Relaxed structures: Si0.625Ge0.375/Si0.34375Ge0.5625Sn0.09375 on Si0.625Ge0.375(001)

Each layer is strained to the substrate's lattice, and an alloy is one quasirandom cell.

Bulk Si0.34375Ge0.5625Sn0.09375, strained in its (001) plane (18 Ge, 11 Si and 3 Sn atoms), relaxed in r2SCAN+rVV10:
32
Lattice="7.798 0 0 0 7.798 0 0 0 11.5146" pbc="T T T"
Ge 0.045 3.921 0.746
Sn 3.859 3.909 0.684
Ge 3.909 7.77 0.67
Ge 7.786 7.772 0.74
Si 5.833 7.684 2.097
Ge 5.917 4.014 2.187
Ge 1.96 7.771 2.19
Ge 1.888 3.923 2.28
Sn 5.832 1.903 3.627
Ge 1.959 1.952 3.648
Si 1.96 5.846 3.635
Si 5.83 5.896 3.616
Ge 0.004 5.83 5.016
Si 3.884 5.861 4.994
Si 3.799 1.94 5.125
Ge 0.086 1.984 5.151
Ge 0.124 7.773 6.444
Si 3.77 7.772 6.383
Ge 3.913 3.926 6.467
Si 7.781 3.932 6.523
Ge 1.937 3.921 7.91
Si 5.857 3.908 7.905
Si 1.976 7.776 7.875
Sn 5.821 7.797 7.865
Ge 1.966 1.901 9.31
Ge 1.97 5.896 9.313
Ge 5.841 2.046 9.394
Ge 5.843 5.756 9.397
Si 3.889 1.869 10.73
Si 3.876 5.915 10.704
Ge 0.019 1.954 10.821
Ge 0.04 5.842 10.787

A superlattice of the two layers (43 Ge, 48 Si and 5 Sn atoms), relaxed in r2SCAN:
96
Lattice="7.798 0 0 0 7.798 0 0 0 33.7736" pbc="T T T"
Si 0.039 3.934 0.69
Ge 3.85 3.933 0.657
Ge 3.883 7.779 0.703
Si 0.01 7.777 0.778
Ge 5.87 3.887 2.044
Si 5.859 0.017 2.08
Si 1.922 3.933 2.092
Si 1.932 7.774 2.113
Si 5.856 1.935 3.438
Si 1.936 1.953 3.417
Si 1.94 5.853 3.462
Ge 5.853 5.87 3.466
Si 3.894 1.947 4.747
Si 0 1.945 4.8
Si 0.029 5.855 4.834
Si 3.866 5.854 4.795
Si 0.024 3.898 6.147
Ge 3.868 3.89 6.139
Si 0.003 0.003 6.172
Ge 3.892 0.011 6.167
Si 1.921 0.025 7.535
Si 1.923 3.874 7.529
Ge 5.87 3.929 7.529
Si 5.872 7.773 7.536
Si 1.933 1.95 8.876
Ge 5.862 1.929 8.906
Ge 1.961 5.848 8.9
Si 5.835 5.87 8.93
Ge 3.861 1.943 10.274
Ge 0.038 1.955 10.321
Ge 7.78 5.842 10.335
Si 3.913 5.856 10.29
Si 0.009 0.008 11.692
Si 0.027 3.889 11.724
Ge 3.869 3.917 11.692
Ge 3.89 7.78 11.714
Si 5.898 0.028 13.041
Si 1.899 0 13.067
Si 1.928 3.893 13.107
Ge 5.869 3.863 13.095
Si 1.927 1.92 14.449
Si 1.919 5.869 14.409
Ge 5.881 5.899 14.449
Si 5.872 1.891 14.466
Si 3.9 1.826 15.747
Si 3.855 5.948 15.712
Si 0.048 5.856 15.83
Si 0 1.929 15.852
Ge 0.014 3.913 17.221
Sn 3.896 3.908 17.171
Ge 3.887 7.762 17.238
Ge 0.008 7.771 17.256
Si 5.845 7.675 18.612
Ge 1.887 3.918 18.743
Ge 5.923 4.014 18.71
Ge 1.948 7.773 18.744
Sn 5.833 1.896 20.139
Si 1.955 5.823 20.141
Si 5.836 5.896 20.135
Ge 1.953 1.971 20.162
Ge 0.007 5.821 21.534
Si 3.883 5.854 21.5
Si 3.799 1.942 21.633
Ge 0.083 1.987 21.669
Si 3.769 7.771 22.886
Ge 3.917 3.924 22.977
Si 7.779 3.929 23.043
Ge 0.127 7.771 22.959
Ge 1.94 3.92 24.419
Si 5.856 3.907 24.417
Si 1.983 7.776 24.386
Sn 5.817 7.795 24.382
Ge 1.972 1.902 25.821
Ge 1.976 5.895 25.822
Ge 5.839 2.053 25.91
Ge 5.839 5.748 25.913
Si 3.888 1.882 27.249
Si 3.875 5.902 27.223
Ge 0.025 1.958 27.329
Ge 0.044 5.84 27.293
Sn 3.842 3.91 28.747
Ge 3.919 7.77 28.681
Ge 0.066 3.924 28.775
Ge 7.782 7.773 28.752
Si 5.834 7.691 30.116
Ge 5.936 4.023 30.203
Ge 1.965 7.767 30.18
Ge 1.874 3.924 30.367
Sn 5.846 1.914 31.642
Si 5.843 5.903 31.63
Ge 1.951 1.9 31.684
Si 1.955 5.895 31.677
Si 3.902 5.873 32.999
Si 3.812 1.942 33.127
Ge 7.792 5.901 33.065
Ge 0.082 1.918 33.2
